Relaxed structures: NbMo15

In NbMo15, every Nb atom was replaced by Ti or W. Each began in the structure of NbMo15, and the atoms and the lattice relaxed within its symmetry.

NbMo15 (Pm-3m), relaxed in PBEsol:
{"group": "Pm-3m", "cell": {"a": 6.272}, "sites": [["Mo", "1b", 0.5, 0.5, 0.5], ["Mo", "3c", 0, 0.5, 0.5], ["Mo", "3d", 0, 0, 0.5], ["Mo", "8g", 0.2511, 0.2511, 0.2511], ["Nb", "1a", 0, 0, 0]]}

NbMo15 (Pm-3m), relaxed in r2SCAN+SOC:
{"group": "Pm-3m", "cell": {"a": 6.317}, "sites": [["Mo", "1b", 0.5, 0.5, 0.5], ["Mo", "3c", 0, 0.5, 0.5], ["Mo", "3d", 0, 0, 0.5], ["Mo", "8g", 0.2512, 0.2512, 0.2512], ["Nb", "1a", 0, 0, 0]]}

NbMo15 (Pm-3m), relaxed in HISS+SOC:
{"group": "Pm-3m", "cell": {"a": 6.279}, "sites": [["Mo", "1b", 0.5, 0.5, 0.5], ["Mo", "3c", 0, 0.5, 0.5], ["Mo", "3d", 0, 0, 0.5], ["Mo", "8g", 0.2515, 0.2515, 0.2515], ["Nb", "1a", 0, 0, 0]]}

NbMo15 (Pm-3m), relaxed in HSE06:
{"group": "Pm-3m", "cell": {"a": 6.285}, "sites": [["Mo", "1b", 0.5, 0.5, 0.5], ["Mo", "3c", 0, 0.5, 0.5], ["Mo", "3d", 0, 0, 0.5], ["Mo", "8g", 0.2514, 0.2514, 0.2514], ["Nb", "1a", 0, 0, 0]]}

TiMo15 (Pm-3m), relaxed in PBEsol:
{"group": "Pm-3m", "cell": {"a": 6.253}, "sites": [["Mo", "1b", 0.5, 0.5, 0.5], ["Mo", "3c", 0, 0.5, 0.5], ["Mo", "3d", 0, 0, 0.5], ["Mo", "8g", 0.2504, 0.2504, 0.2504], ["Ti", "1a", 0, 0, 0]]}

TiMo15 (Pm-3m), relaxed in r2SCAN+SOC:
{"group": "Pm-3m", "cell": {"a": 6.297}, "sites": [["Mo", "1b", 0.5, 0.5, 0.5], ["Mo", "3c", 0, 0.5, 0.5], ["Mo", "3d", 0, 0, 0.5], ["Mo", "8g", 0.2506, 0.2506, 0.2506], ["Ti", "1a", 0, 0, 0]]}

TiMo15 (Pm-3m), relaxed in HISS+SOC:
{"group": "Pm-3m", "cell": {"a": 6.256}, "sites": [["Mo", "1b", 0.5, 0.5, 0.5], ["Mo", "3c", 0, 0.5, 0.5], ["Mo", "3d", 0, 0, 0.5], ["Mo", "8g", 0.2511, 0.2511, 0.2511], ["Ti", "1a", 0, 0, 0]]}

TiMo15 (Pm-3m), relaxed in HSE06:
{"group": "Pm-3m", "cell": {"a": 6.266}, "sites": [["Mo", "1b", 0.5, 0.5, 0.5], ["Mo", "3c", 0, 0.5, 0.5], ["Mo", "3d", 0, 0, 0.5], ["Mo", "8g", 0.2509, 0.2509, 0.2509], ["Ti", "1a", 0, 0, 0]]}

WMo15 (Pm-3m), relaxed in PBEsol:
{"group": "Pm-3m", "cell": {"a": 6.26}, "sites": [["Mo", "1b", 0.5, 0.5, 0.5], ["Mo", "3c", 0, 0.5, 0.5], ["Mo", "3d", 0, 0, 0.5], ["Mo", "8g", 0.2502, 0.2502, 0.2502], ["W", "1a", 0, 0, 0]]}

WMo15 (Pm-3m), relaxed in r2SCAN+SOC:
{"group": "Pm-3m", "cell": {"a": 6.303}, "sites": [["Mo", "1b", 0.5, 0.5, 0.5], ["Mo", "3c", 0, 0.5, 0.5], ["Mo", "3d", 0, 0, 0.5], ["Mo", "8g", 0.2502, 0.2502, 0.2502], ["W", "1a", 0, 0, 0]]}

WMo15 (Pm-3m), relaxed in HISS+SOC:
{"group": "Pm-3m", "cell": {"a": 6.266}, "sites": [["Mo", "1b", 0.5, 0.5, 0.5], ["Mo", "3c", 0, 0.5, 0.5], ["Mo", "3d", 0, 0, 0.5], ["Mo", "8g", 0.2505, 0.2505, 0.2505], ["W", "1a", 0, 0, 0]]}

WMo15 (Pm-3m), relaxed in HSE06:
{"group": "Pm-3m", "cell": {"a": 6.272}, "sites": [["Mo", "1b", 0.5, 0.5, 0.5], ["Mo", "3c", 0, 0.5, 0.5], ["Mo", "3d", 0, 0, 0.5], ["Mo", "8g", 0.2504, 0.2504, 0.2504], ["W", "1a", 0, 0, 0]]}
